Relaxed structures from a DFT study of P on Al's site at the 1/2⟨110⟩ edge dislocation in Al (Fm-3m)

They can include metastable forms and reference structures, such as a clean host or a free molecule. Learned potentials proposed many of the starting structures, and made any amorphous part.

The defect in the dipole's cell (Al743P), relaxed in PBEsol with the first 496 atoms held:
744
Lattice="44.2214 0 0 0.0733 27.8419 2.4589 0 0 9.8355" pbc="T T T"
Al 5.705 1.381 0.748
Al 17.616 1.38 0.744
Al 8.663 1.494 0.717
Al 11.652 1.538 0.703
Al 14.649 1.497 0.713
Al 29.39 0.795 0.841
Al 26.454 0.918 0.82
Al 23.516 1.069 0.798
Al 2.763 1.239 0.775
Al 20.571 1.227 0.774
Al 29.549 7.71 0.784
Al 32.38 7.662 0.786
Al 35.214 7.672 0.785
Al 38.047 7.735 0.78
Al 26.724 7.805 0.781
Al 40.875 7.838 0.775
Al 23.913 7.932 0.781
Al 43.688 7.966 0.775
Al 2.254 8.104 0.787
Al 21.132 8.079 0.795
Al 18.395 8.247 0.841
Al 4.997 8.258 0.827
Al 7.69 8.405 0.917
Al 15.707 8.394 0.939
Al 10.361 8.413 1.019
Al 13.035 8.398 1.031
Al 7.086 3.719 1.524
Al 16.238 3.718 1.517
Al 10.112 3.793 1.476
Al 13.195 3.79 1.47
Al 33.798 3.027 1.644
Al 27.994 3.139 1.628
Al 30.898 3.052 1.641
Al 39.597 3.172 1.621
Al 25.085 3.265 1.61
Al 42.499 3.298 1.605
Al 1.188 3.435 1.587
Al 22.164 3.411 1.589
Al 4.118 3.578 1.564
Al 19.221 3.568 1.561
Al 30.992 10.008 1.591
Al 28.193 10.083 1.593
Al 25.406 10.202 1.598
Al 0.751 10.38 1.605
Al 22.637 10.352 1.61
Al 3.505 10.539 1.625
Al 19.889 10.521 1.634
Al 25.61 17.272 1.602
Al 22.864 17.443 1.628
Al 20.097 17.596 1.641
Al 6.101 17.719 1.649
Al 17.312 17.719 1.646
Al 8.904 17.8 1.65
Al 11.71 17.828 1.65
Al 14.514 17.8 1.649
Al 6.241 10.697 1.658
Al 17.155 10.689 1.668
Al 8.977 10.79 1.696
Al 11.7 10.8 1.716
Al 14.421 10.78 1.704
Al 11.655 6.036 2.095
Al 8.524 6.027 2.199
Al 14.783 6.018 2.173
Al 5.454 5.922 2.335
Al 17.883 5.912 2.322
Al 32.364 5.342 2.441
Al 29.497 5.393 2.436
Al 35.23 5.352 2.439
Al 38.097 5.42 2.431
Al 26.625 5.492 2.425
Al 40.967 5.527 2.42
Al 23.745 5.62 2.411
Al 43.842 5.652 2.407
Al 2.512 5.784 2.388
Al 20.845 5.761 2.386
Al 26.855 12.482 2.41
Al 24.095 12.63 2.425
Al 21.346 12.799 2.448
Al 24.37 19.717 2.442
Al 22.008 26.727 2.445
Al 4.394 26.88 2.424
Al 19.069 26.879 2.423
Al 7.321 27.003 2.404
Al 16.133 27.007 2.401
Al 4.802 12.976 2.467
Al 18.598 12.964 2.473
Al 7.563 13.094 2.491
Al 10.326 13.146 2.512
Al 13.083 13.143 2.515
Al 15.841 13.085 2.497
Al 21.592 19.866 2.459
Al 18.784 19.995 2.46
Al 7.463 20.091 2.46
Al 10.297 20.148 2.455
Al 13.13 20.15 2.454
Al 15.961 20.096 2.456
Al 27.911 26.417 2.5
Al 24.955 26.569 2.469
Al 22.045 1.147 3.245
Al 1.297 1.166 3.244
Al 4.233 1.311 3.221
Al 19.095 1.305 3.219
Al 7.181 1.444 3.191
Al 16.135 1.446 3.186
Al 10.153 1.526 3.166
Al 13.155 1.528 3.164
Al 30.964 7.679 3.245
Al 33.797 7.66 3.245
Al 36.631 7.697 3.241
Al 28.135 7.753 3.241
Al 39.463 7.782 3.236
Al 25.316 7.866 3.239
Al 42.284 7.9 3.233
Al 0.865 8.034 3.237
Al 22.517 8.003 3.244
Al 25.527 14.91 3.235
Al 27.922 0.852 3.29
Al 24.986 0.992 3.268
Al 3.632 8.179 3.261
Al 19.757 8.16 3.271
Al 6.349 8.34 3.325
Al 17.047 8.333 3.343
Al 22.78 15.08 3.26
Al 20.027 15.244 3.281
Al 6.145 15.385 3.292
Al 17.263 15.379 3.293
Al 8.927 15.467 3.3
Al 11.709 15.494 3.305
Al 14.488 15.464 3.302
Al 26.151 21.96 3.344
Al 23.22 22.108 3.301
Al 20.329 22.245 3.282
Al 5.983 22.359 3.272
Al 8.851 22.444 3.263
Al 14.583 22.448 3.261
Al 17.453 22.364 3.269
Al 11.717 22.477 3.258
Al 9.027 8.428 3.433
Al 11.697 8.394 3.499
Al 14.37 8.41 3.452
Al 11.652 3.796 3.923
Al 2.65 3.506 4.036
Al 20.697 3.488 4.035
Al 17.735 3.647 4
Al 5.596 3.651 4.005
Al 8.59 3.769 3.958
Al 14.726 3.768 3.95
Al 32.348 3.03 4.102
Al 35.247 3.042 4.1
Al 29.447 3.089 4.094
Al 26.541 3.199 4.078
Al 41.047 3.233 4.072
Al 23.627 3.337 4.059
Al 43.952 3.366 4.055
Al 29.592 10.04 4.051
Al 26.798 10.138 4.054
Al 24.019 10.274 4.062
Al 21.261 10.434 4.079
Al 2.13 10.458 4.072
Al 4.874 10.62 4.099
Al 18.521 10.609 4.109
Al 15.787 10.747 4.146
Al 7.609 10.757 4.136
Al 24.239 17.359 4.075
Al 21.483 17.522 4.095
Al 18.706 17.662 4.103
Al 7.502 17.765 4.108
Al 10.307 17.821 4.109
Al 13.113 17.821 4.108
Al 15.914 17.766 4.107
Al 24.828 24.307 4.126
Al 21.895 24.46 4.102
Al 4.472 24.598 4.084
Al 18.979 24.6 4.082
Al 7.372 24.71 4.068
Al 16.072 24.715 4.065
Al 10.271 24.779 4.057
Al 13.17 24.782 4.056
Al 10.341 10.801 4.169
Al 13.059 10.794 4.173
Al 10.096 6.039 4.586
Al 13.213 6.032 4.57
Al 6.968 5.985 4.738
Al 16.353 5.978 4.715
Al 19.376 5.836 4.822
Al 3.973 5.853 4.828
Al 11.724 27.094 4.846
Al 33.797 5.339 4.899
Al 28.062 5.438 4.89
Al 30.931 5.361 4.898
Al 36.663 5.38 4.894
Al 39.532 5.47 4.885
Al 25.187 5.554 4.878
Al 42.403 5.588 4.873
Al 1.063 5.718 4.858
Al 22.299 5.689 4.859
Al 28.239 12.423 4.863
Al 25.473 12.552 4.875
Al 22.72 12.714 4.894
Al 3.424 12.899 4.914
Al 19.973 12.884 4.919
Al 6.181 13.042 4.938
Al 17.221 13.032 4.944
Al 25.742 19.634 4.881
Al 22.986 19.793 4.912
Al 20.191 19.933 4.919
Al 6.047 20.046 4.921
Al 17.374 20.05 4.917
Al 8.88 20.126 4.916
Al 14.546 20.129 4.914
Al 11.713 20.156 4.913
Al 26.432 26.49 4.943
Al 23.481 26.648 4.915
Al 2.931 26.811 4.892
Al 20.538 26.804 4.893
Al 5.857 26.946 4.872
Al 17.601 26.947 4.871
Al 8.787 27.05 4.854
Al 14.664 27.054 4.852
Al 8.945 13.128 4.961
Al 14.462 13.121 4.967
Al 11.705 13.151 4.976
Al 8.663 1.494 5.635
Al 11.652 1.538 5.621
Al 14.649 1.497 5.631
Al 26.454 0.919 5.738
Al 23.516 1.069 5.716
Al 2.763 1.239 5.692
Al 20.571 1.227 5.692
Al 5.705 1.381 5.666
Al 17.616 1.38 5.662
Al 29.549 7.71 5.702
Al 32.38 7.662 5.704
Al 35.214 7.672 5.702
Al 38.047 7.735 5.698
Al 26.724 7.805 5.698
Al 40.875 7.838 5.693
Al 23.913 7.932 5.698
Al 43.688 7.966 5.693
Al 2.254 8.104 5.704
Al 21.132 8.079 5.712
Al 4.997 8.258 5.745
Al 26.903 14.833 5.681
Al 24.154 14.994 5.707
Al 21.405 15.164 5.73
Al 4.758 15.325 5.746
Al 18.647 15.317 5.747
Al 21.772 22.178 5.749
Al 18.89 22.308 5.734
Al 7.418 22.407 5.726
Al 16.018 22.412 5.723
Al 10.284 22.468 5.719
Al 13.15 22.47 5.718
Al 29.39 0.795 5.759
Al 18.395 8.247 5.759
Al 7.69 8.405 5.835
Al 7.536 15.433 5.756
Al 15.876 15.428 5.757
Al 10.318 15.488 5.762
Al 13.099 15.486 5.763
Al 24.678 22.036 5.776
Al 10.361 8.413 5.937
Al 13.035 8.397 5.948
Al 15.707 8.394 5.856
Al 7.086 3.719 6.442
Al 16.238 3.718 6.435
Al 10.112 3.792 6.393
Al 13.195 3.789 6.388
Al 27.994 3.139 6.546
Al 39.597 3.172 6.539
Al 25.085 3.265 6.528
Al 42.499 3.298 6.522
Al 1.188 3.435 6.505
Al 22.164 3.411 6.507
Al 4.118 3.578 6.481
Al 19.221 3.568 6.479
Al 30.992 10.008 6.509
Al 28.193 10.083 6.511
Al 25.406 10.202 6.516
Al 0.751 10.38 6.522
Al 22.637 10.352 6.528
Al 3.505 10.539 6.543
Al 25.61 17.272 6.52
Al 22.864 17.443 6.545
Al 20.435 24.532 6.55
Al 5.922 24.658 6.534
Al 17.525 24.662 6.532
Al 8.822 24.752 6.52
Al 11.72 24.79 6.514
Al 14.621 24.756 6.518
Al 33.798 3.027 6.561
Al 30.898 3.052 6.558
Al 19.889 10.521 6.552
Al 6.241 10.697 6.576
Al 17.155 10.689 6.586
Al 8.977 10.79 6.614
Al 11.7 10.8 6.634
Al 14.421 10.78 6.622
Al 20.097 17.596 6.559
Al 6.101 17.719 6.567
Al 17.312 17.719 6.564
Al 8.904 17.8 6.567
Al 11.71 17.828 6.567
Al 14.514 17.8 6.566
Al 26.307 24.227 6.601
Al 23.359 24.385 6.572
Al 11.655 6.036 7.013
Al 8.525 6.027 7.116
Al 14.782 6.018 7.09
Al 17.883 5.912 7.24
Al 38.097 5.42 7.349
Al 26.625 5.492 7.343
Al 40.967 5.527 7.338
Al 23.745 5.62 7.328
Al 43.842 5.652 7.325
Al 2.512 5.784 7.306
Al 20.845 5.761 7.304
Al 5.454 5.922 7.253
Al 26.855 12.481 7.327
Al 24.095 12.63 7.343
Al 4.394 26.88 7.342
Al 19.069 26.879 7.341
Al 7.321 27.003 7.321
Al 16.133 27.007 7.319
Al 10.255 27.081 7.307
Al 13.195 27.084 7.307
Al 32.364 5.342 7.358
Al 29.497 5.393 7.354
Al 35.23 5.352 7.356
Al 21.346 12.799 7.365
Al 4.802 12.976 7.385
Al 18.598 12.964 7.391
Al 7.563 13.094 7.408
Al 10.326 13.146 7.43
Al 13.083 13.143 7.433
Al 15.841 13.085 7.415
Al 24.37 19.717 7.36
Al 21.592 19.866 7.376
Al 18.784 19.995 7.377
Al 7.463 20.091 7.377
Al 10.297 20.148 7.373
Al 13.13 20.15 7.372
Al 15.961 20.096 7.374
Al 27.911 26.417 7.418
Al 24.955 26.569 7.387
Al 22.008 26.727 7.363
Al 4.233 1.311 8.139
Al 19.095 1.305 8.136
Al 7.181 1.444 8.108
Al 16.135 1.446 8.104
Al 10.153 1.526 8.083
Al 13.154 1.528 8.081
Al 27.922 0.852 8.207
Al 24.986 0.992 8.185
Al 22.045 1.147 8.163
Al 1.297 1.166 8.161
Al 30.964 7.68 8.162
Al 33.797 7.66 8.162
Al 36.631 7.697 8.159
Al 28.135 7.753 8.158
Al 39.463 7.782 8.153
Al 25.316 7.866 8.156
Al 42.284 7.9 8.15
Al 0.865 8.034 8.155
Al 22.518 8.003 8.161
Al 3.632 8.179 8.178
Al 19.757 8.159 8.188
Al 6.349 8.34 8.242
Al 25.527 14.91 8.153
Al 22.78 15.08 8.178
Al 20.027 15.244 8.198
Al 6.145 15.385 8.21
Al 17.263 15.379 8.211
Al 8.927 15.467 8.218
Al 11.709 15.494 8.223
Al 14.488 15.464 8.22
Al 23.22 22.108 8.219
Al 20.329 22.245 8.2
Al 5.983 22.359 8.19
Al 8.851 22.444 8.18
Al 14.583 22.448 8.178
Al 17.453 22.364 8.187
Al 11.717 22.477 8.176
Al 17.047 8.334 8.26
Al 26.151 21.96 8.262
Al 9.026 8.428 8.35
Al 11.697 8.394 8.416
Al 14.37 8.41 8.369
Al 11.652 3.796 8.841
Al 17.735 3.647 8.917
Al 5.597 3.651 8.922
Al 8.59 3.769 8.875
Al 14.726 3.768 8.867
Al 32.348 3.03 9.02
Al 35.247 3.042 9.017
Al 29.447 3.089 9.011
Al 26.541 3.199 8.996
Al 41.047 3.233 8.989
Al 23.627 3.337 8.976
Al 43.952 3.366 8.972
Al 2.649 3.506 8.953
Al 20.697 3.488 8.953
Al 29.592 10.04 8.968
Al 26.798 10.138 8.971
Al 24.019 10.274 8.979
Al 21.261 10.434 8.996
Al 2.13 10.458 8.99
Al 4.874 10.62 9.017
Al 18.522 10.609 9.026
Al 24.239 17.359 8.993
Al 21.483 17.522 9.012
Al 18.706 17.662 9.021
Al 7.502 17.765 9.025
Al 10.307 17.821 9.026
Al 13.113 17.821 9.025
Al 15.914 17.766 9.024
Al 24.828 24.307 9.044
Al 21.895 24.46 9.019
Al 4.472 24.598 9.001
Al 18.979 24.6 8.999
Al 7.372 24.71 8.985
Al 16.072 24.715 8.983
Al 10.271 24.779 8.975
Al 13.17 24.782 8.974
Al 15.787 10.747 9.063
Al 7.609 10.757 9.053
Al 10.341 10.801 9.086
Al 13.059 10.794 9.09
Al 10.095 6.039 9.503
Al 13.213 6.032 9.488
Al 16.352 5.978 9.631
Al 19.376 5.836 9.739
Al 3.973 5.853 9.745
Al 6.968 5.985 9.654
Al 33.797 5.339 9.816
Al 28.062 5.438 9.807
Al 30.931 5.361 9.815
Al 36.663 5.38 9.811
Al 39.532 5.47 9.802
Al 25.187 5.554 9.795
Al 42.403 5.588 9.79
Al 1.063 5.718 9.775
Al 22.299 5.689 9.777
Al 28.239 12.423 9.78
Al 25.473 12.552 9.792
Al 22.72 12.714 9.812
Al 3.424 12.899 9.832
Al 19.973 12.884 9.837
Al 25.742 19.634 9.798
Al 22.986 19.793 9.829
Al 20.191 19.933 9.836
Al 6.047 20.046 9.838
Al 17.374 20.05 9.834
Al 8.88 20.126 9.833
Al 14.546 20.129 9.831
Al 11.713 20.156 9.83
Al 23.481 26.648 9.833
Al 2.931 26.811 9.81
Al 20.538 26.804 9.81
Al 5.857 26.946 9.79
Al 17.601 26.948 9.788
Al 8.787 27.05 9.771
Al 11.724 27.094 9.764
Al 14.664 27.054 9.77
Al 6.181 13.042 9.855
Al 17.221 13.032 9.861
Al 8.945 13.128 9.878
Al 14.462 13.122 9.884
Al 11.705 13.151 9.893
Al 26.432 26.49 9.86
Al 26.903 14.833 10.599
Al 24.154 14.994 10.624
Al 21.405 15.164 10.648
Al 7.418 22.407 10.643
Al 16.018 22.412 10.64
Al 10.284 22.468 10.636
Al 13.15 22.47 10.635
Al 4.758 15.325 10.664
Al 18.647 15.317 10.664
Al 7.536 15.433 10.673
Al 15.876 15.428 10.674
Al 10.318 15.488 10.68
Al 13.099 15.486 10.681
Al 24.677 22.036 10.693
Al 21.772 22.178 10.667
Al 18.89 22.308 10.651
Al 17.525 24.662 11.449
Al 8.822 24.751 11.437
Al 11.72 24.79 11.431
Al 14.621 24.756 11.435
Al 26.307 24.227 11.519
Al 23.359 24.385 11.489
Al 20.435 24.532 11.468
Al 5.922 24.658 11.452
Al 10.255 27.081 12.225
Al 13.195 27.084 12.224
Al 38.198 0.825 0.837
Al 41.122 0.948 0.816
Al 44.05 1.091 0.796
Al 32.33 0.728 0.851
Al 35.27 0.74 0.85
Al 31.091 17.035 1.527
Al 33.817 17.036 1.514
Al 36.541 17.051 1.54
Al 36.698 3.074 1.637
Al 33.797 9.987 1.59
Al 36.601 10.023 1.589
Al 39.406 10.107 1.59
Al 42.198 10.232 1.594
Al 28.351 17.114 1.565
Al 39.255 17.125 1.597
Al 41.992 17.3 1.623
Al 0.527 17.455 1.641
Al 3.305 17.601 1.647
Al 32.509 19.424 2.191
Al 35.248 19.446 2.191
Al 29.811 19.416 2.284
Al 32.408 12.332 2.393
Al 35.187 12.335 2.394
Al 29.629 12.379 2.399
Al 37.969 12.383 2.403
Al 40.746 12.505 2.413
Al 43.511 12.657 2.427
Al 2.047 12.819 2.445
Al 27.11 19.546 2.39
Al 40.468 19.566 2.438
Al 1.464 26.738 2.444
P 37.89 19.398 2.491
Al 43.233 19.729 2.464
Al 1.811 19.868 2.469
Al 4.631 19.993 2.465
Al 30.876 26.314 2.529
Al 33.88 26.277 2.534
Al 36.86 26.329 2.52
Al 39.803 26.439 2.489
Al 42.75 26.589 2.466
Al 31.047 14.693 3.185
Al 33.806 14.677 3.176
Al 36.56 14.689 3.196
Al 28.283 14.771 3.209
Al 39.32 14.773 3.224
Al 42.075 14.933 3.246
Al 33.8 0.726 3.311
Al 30.858 0.755 3.307
Al 36.736 0.774 3.306
Al 39.662 0.883 3.286
Al 42.586 1.019 3.264
Al 0.609 15.099 3.268
Al 3.372 15.255 3.282
Al 41.523 21.967 3.336
Al 0.221 22.112 3.303
Al 3.108 22.243 3.285
Al 38.518 21.783 3.408
Al 29.187 21.824 3.452
Al 32.321 21.785 3.582
Al 35.401 21.803 3.57
Al 32.394 9.993 4.048
Al 35.2 10 4.048
Al 32.46 17.031 3.97
Al 35.185 17.037 3.976
Al 29.723 17.062 4.002
Al 37.905 17.058 4.024
Al 26.982 17.187 4.043
Al 38.148 3.117 4.087
Al 38.004 10.059 4.05
Al 40.803 10.168 4.051
Al 43.588 10.305 4.058
Al 40.63 17.201 4.07
Al 43.37 17.378 4.091
Al 1.915 17.53 4.104
Al 4.701 17.664 4.107
Al 42.861 24.321 4.123
Al 1.562 24.466 4.103
Al 30.803 24.043 4.211
Al 33.867 24.033 4.235
Al 27.793 24.149 4.162
Al 36.933 24.053 4.198
Al 39.902 24.163 4.152
Al 33.831 19.436 4.625
Al 31.142 19.406 4.687
Al 36.506 19.413 4.709
Al 28.457 19.464 4.8
Al 31.017 12.348 4.853
Al 33.798 12.325 4.851
Al 36.579 12.358 4.858
Al 39.358 12.441 4.868
Al 42.129 12.578 4.878
Al 0.668 12.738 4.894
Al 39.177 19.454 4.882
Al 41.87 19.653 4.914
Al 0.417 19.8 4.928
Al 3.221 19.933 4.926
Al 41.278 26.512 4.934
Al 44.218 26.664 4.913
Al 32.37 26.29 4.993
Al 35.375 26.296 4.991
Al 29.39 26.357 4.975
Al 38.337 26.382 4.97
Al 32.426 14.676 5.633
Al 35.182 14.677 5.639
Al 41.123 0.948 5.733
Al 44.051 1.091 5.713
Al 29.664 14.722 5.655
Al 37.94 14.729 5.669
Al 40.698 14.849 5.695
Al 43.451 15.02 5.717
Al 1.989 15.181 5.735
Al 4.546 22.303 5.737
Al 32.329 0.729 5.77
Al 35.27 0.739 5.768
Al 38.199 0.821 5.755
Al 27.648 21.884 5.844
Al 40.051 21.897 5.815
Al 42.996 22.046 5.774
Al 1.669 22.181 5.753
Al 36.998 21.8 5.947
Al 30.759 21.789 5.99
Al 33.868 21.782 6.056
Al 31.087 17.033 6.443
Al 33.81 17.023 6.428
Al 33.797 9.989 6.507
Al 36.602 10.023 6.508
Al 39.405 10.108 6.51
Al 42.198 10.233 6.513
Al 36.531 17.032 6.462
Al 28.349 17.111 6.482
Al 39.261 17.119 6.519
Al 41.993 17.298 6.543
Al 36.698 3.072 6.554
Al 0.528 17.456 6.559
Al 3.305 17.6 6.565
Al 29.29 24.082 6.645
Al 38.431 24.104 6.635
Al 41.39 24.248 6.596
Al 0.104 24.396 6.573
Al 3.018 24.534 6.552
Al 32.331 24.029 6.685
Al 35.414 24.03 6.679
Al 32.467 19.419 7.108
Al 35.14 19.413 7.118
Al 29.794 19.413 7.203
Al 37.808 19.416 7.237
Al 32.406 12.327 7.309
Al 35.188 12.333 7.311
Al 29.628 12.378 7.316
Al 37.968 12.389 7.32
Al 40.745 12.505 7.331
Al 43.51 12.658 7.344
Al 27.105 19.546 7.306
Al 2.046 12.819 7.362
Al 40.491 19.575 7.379
Al 43.243 19.729 7.386
Al 1.814 19.868 7.388
Al 4.632 19.992 7.384
Al 30.875 26.313 7.446
Al 36.861 26.326 7.444
Al 39.81 26.444 7.413
Al 42.75 26.589 7.383
Al 1.464 26.738 7.361
Al 33.875 26.281 7.453
Al 31.044 14.688 8.103
Al 33.8 14.663 8.094
Al 36.56 14.691 8.112
Al 28.282 14.769 8.127
Al 39.32 14.781 8.145
Al 33.802 0.722 8.229
Al 30.857 0.755 8.225
Al 36.735 0.774 8.22
Al 39.66 0.88 8.202
Al 42.587 1.019 8.182
Al 42.073 14.936 8.167
Al 0.608 15.099 8.186
Al 3.372 15.256 8.2
Al 0.225 22.115 8.221
Al 3.109 22.244 8.203
Al 38.546 21.828 8.335
Al 41.535 21.979 8.252
Al 29.188 21.824 8.373
Al 32.309 21.785 8.498
Al 35.413 21.789 8.476
Al 32.442 17.017 8.891
Al 35.156 17.004 8.894
Al 29.715 17.059 8.921
Al 38.146 3.116 9.007
Al 32.395 9.993 8.967
Al 35.199 9.998 8.966
Al 38.004 10.06 8.966
Al 40.803 10.165 8.968
Al 43.588 10.306 8.975
Al 37.894 17.074 8.957
Al 26.98 17.186 8.962
Al 40.622 17.217 8.991
Al 43.37 17.376 9.011
Al 1.914 17.531 9.021
Al 4.701 17.664 9.026
Al 42.859 24.323 9.045
Al 1.562 24.466 9.022
Al 30.802 24.045 9.127
Al 33.866 24.029 9.146
Al 36.93 24.034 9.124
Al 27.792 24.15 9.08
Al 39.907 24.17 9.076
Al 31.128 19.404 9.611
Al 33.793 19.421 9.562
Al 36.445 19.376 9.595
Al 28.452 19.464 9.721
Al 31.017 12.347 9.772
Al 33.798 12.324 9.769
Al 36.577 12.356 9.774
Al 39.358 12.442 9.783
Al 42.129 12.579 9.796
Al 0.669 12.737 9.812
Al 39.092 19.499 9.826
Al 41.845 19.651 9.839
Al 0.407 19.8 9.845
Al 3.219 19.932 9.845
Al 44.219 26.664 9.831
Al 32.37 26.29 9.912
Al 35.375 26.29 9.907
Al 29.389 26.357 9.893
Al 38.335 26.373 9.887
Al 41.279 26.513 9.855
Al 29.664 14.723 10.573
Al 32.427 14.678 10.557
Al 35.183 14.683 10.563
Al 37.939 14.722 10.585
Al 40.698 14.858 10.613
Al 43.453 15.016 10.637
Al 1.99 15.179 10.653
Al 40.061 21.905 10.743
Al 42.994 22.043 10.694
Al 1.668 22.179 10.67
Al 4.546 22.303 10.656
Al 27.648 21.885 10.762
Al 36.998 21.719 10.882
Al 30.764 21.793 10.91
Al 33.859 21.788 10.96
Al 41.387 24.246 11.519
Al 0.102 24.394 11.49
Al 3.018 24.533 11.47
Al 32.332 24.033 11.605
Al 35.416 24.018 11.587
Al 29.293 24.082 11.561
Al 38.412 24.074 11.556
